Trigonal Fr2HfCl6 from first principles

This crystal was modelled from Fr2HfF6 (P-3m1; itself a constructed crystal) by replacing F by Cl.

We optimised the atoms and lattice with plane-wave HSE06 in VASP, keeping the symmetry. We then ran r2SCAN+rVV10 (VASP) on the result. For comparison we relaxed it with r2SCAN (VASP) and the machine-learned potential PET-MAD-S 1.6.

Computing times, on virtual CPUs of a shared AMD EPYC server
Method | k-points | One run
HSE06 (VASP) | 3×3×3 | 8.8 min on 16 CPUs
r2SCAN (VASP) | 4×4×4 | 4.9 min on 2 CPUs
r2SCAN+rVV10 (VASP) | 4×4×4 | 13 min on 2 CPUs
r2SCAN0 (VASP) | 2×2×3 | 3.5 min on 6 CPUs
HSE06+BSE (VASP) | 3×3×4 | 15 min on 16 CPUs
PET-MAD-S 1.6 | n/a | under 1 s on 1 CPU
One run is the wall time to compute the 9-atom cell from scratch, at fixed geometry with those k-points, plus any analysis of its bands, orbitals and charges, which differs between methods. Semilocal runs correct the energies, forces and stresses of HSE06 (VASP) for a coarse k-mesh, and a single run's time leaves them out. The time of a method with +BSE in its name includes its semilocal bands and screening, but not the run whose gap it borrows.

The HSE06 k-mesh is coarse, which can put its gap about 0.05 eV off.

Property | Method and value
Band gap (eV) | HSE06 gives 5.61, r2SCAN gives 4.67, r2SCAN+rVV10 gives 4.70
Formation energy (eV/atom) | HSE06 gives −2.124, r2SCAN gives −2.301, PET-MAD-S 1.6 gives −2.318
Volume per atom (Å³) | HSE06 gives 33.85, r2SCAN gives 32.24, PET-MAD-S 1.6 gives 31.98
Bulk modulus (GPa) | PET-MAD-S 1.6 gives 13
Harmonic-mean electron mass (m_e) | r2SCAN gives 2.238

In HSE06 the gap is nearly direct. Excitons were added by the Bethe-Salpeter equation (HSE06+BSE, in VASP), on r2SCAN bands moved rigidly to the gap of HSE06. In tests, such excitons' binding energies lay 10 to 90% above those of published calculations. The ions are held still. In a polar crystal their screening weakens the real binding, at times severalfold if it is well under 1 eV. The equation's k-mesh and limited bands can put its refractive index 5% off, or 10% near the absorption edge. HSE06's gap is often 1 to 3 eV too narrow in a wide-gap crystal, and about 1 eV in a thin film, which puts the excitons too low by as much, and an index up to 15% too high. In HSE06+BSE, the lowest direct exciton's binding energy is 2.22 eV, the lowest bright exciton's energy is 3.98 eV and the mean refractive index at 589 nm is 1.84. The binding energy counts from the smallest direct gap, and that exciton is dark or weak.

At 0 K, PET-MAD-S 1.6 finds no imaginary vibration in a supercell of 72 atoms.

Trigonal, P-3m1 (No. 164), with a = 7.484 Å, c = 6.281 Å
Cl 6i (0.1557, 0.3114, 0.221)
Hf 1a (0, 0, 0)
Fr 2d (2/3, 1/3, 0.265)

Hf has 6 Cl at 2.45 Å.